Relaxed structures: Fm-3m GeTe(100) on Fm-3m AgCl(100)

4 cells of GeTe(100) on 5 of AgCl(100), with [01-1] along [01-3]; the film is strained by +3.5% and +3.5% in the plane and −0.2% along its normal. The learned potential PET-MAD placed the film on the substrate, for up to three pairs of terminations. DFT then relaxed up to 6 Å on each side of the interface, with the rest of the substrate held and the rest of the film rigid, and the same atoms of each slab alone.

The strained slab of Fm-3m GeTe(100) alone (32 Ge and 32 Te atoms), relaxed in r2SCAN+rVV10:
64
Lattice="3.8906 7.7811 0 -7.7811 3.8906 0 0 0 34.56" pbc="T T F"
Te 0.891 2.796 6.844
Te -3.051 4.901 6.843
Te 2.785 6.846 6.843
Te -1.054 8.631 6.844
Ge -2.248 1.573 7.016
Ge -6.297 3.997 7.016
Ge -0.461 5.943 7.016
Ge -4.194 7.409 7.016
Ge 0.577 2.982 9.637
Ge -3.193 4.567 9.634
Ge 2.643 6.512 9.634
Ge -1.368 8.818 9.637
Te -2.084 1.949 9.751
Te -5.941 3.795 9.751
Te -0.105 5.74 9.752
Te -4.029 7.784 9.751
Ge -2.146 1.875 12.83
Te 0.772 2.848 12.83
Ge -6.037 3.82 12.83
Te -3.119 4.793 12.83
Ge -0.201 5.765 12.83
Te 2.717 6.738 12.83
Ge -4.092 7.711 12.83
Te -1.173 8.683 12.83
Te -2.146 1.875 15.797
Ge 0.772 2.848 15.797
Te -6.037 3.82 15.797
Ge -3.119 4.793 15.797
Te -0.201 5.765 15.797
Ge 2.717 6.738 15.797
Te -4.092 7.711 15.797
Ge -1.173 8.683 15.797
Ge -2.146 1.875 18.763
Te 0.772 2.848 18.763
Ge -6.037 3.82 18.763
Te -3.119 4.793 18.763
Ge -0.201 5.765 18.763
Te 2.717 6.738 18.763
Ge -4.092 7.711 18.763
Te -1.173 8.683 18.763
Te -2.146 1.875 21.73
Ge 0.772 2.848 21.73
Te -6.037 3.82 21.73
Ge -3.119 4.793 21.73
Te -0.201 5.765 21.73
Ge 2.717 6.738 21.73
Te -4.092 7.711 21.73
Ge -1.173 8.683 21.73
Te 0.691 2.681 24.873
Te -3.2 4.626 24.873
Te 2.636 6.572 24.873
Te -1.254 8.517 24.873
Ge -2.097 1.98 24.973
Ge -5.987 3.925 24.973
Ge -0.152 5.87 24.973
Ge -4.042 7.816 24.973
Ge 0.836 2.994 27.618
Ge -3.055 4.939 27.618
Ge 2.781 6.885 27.618
Ge -1.11 8.83 27.618
Te -2.232 1.698 27.765
Te -6.122 3.644 27.765
Te -0.286 5.589 27.765
Te -4.177 7.534 27.765
